Relaxed crystal structures

Y4Ni3C5 (C2/m), relaxed in r2SCAN:
{"group": "C2/m", "cell": {"a": 11.337, "b": 3.666, "c": 9.235, "beta": 114.11}, "sites": [["Y", "4i", 0.1053, 0, 0.4091], ["Y", "4i", 0.2588, 0, 0.8306], ["Ni", "2a", 0, 0, 0], ["Ni", "4i", 0.4498, 0, 0.1647], ["C", "2b", 0, 0.5, 0], ["C", "4i", 0.3011, 0, 0.3804], ["C", "4i", 0.396, 0, 0.3272]]}

Y5Al3C4 (C2/m), relaxed in r2SCAN:
{"group": "C2/m", "cell": {"a": 12.015, "b": 3.589, "c": 11.243, "beta": 114.16}, "sites": [["Y", "2a", 0, 0, 0], ["Y", "4i", 0.779, 0, 0.1399], ["Y", "4i", 0.5698, 0, 0.2867], ["C", "4i", 0.6044, 0, 0.9179], ["C", "4i", 0.1765, 0, 0.2312], ["Al", "4i", 0.316, 0, 0.3942], ["Al", "2c", 0, 0, 0.5]]}
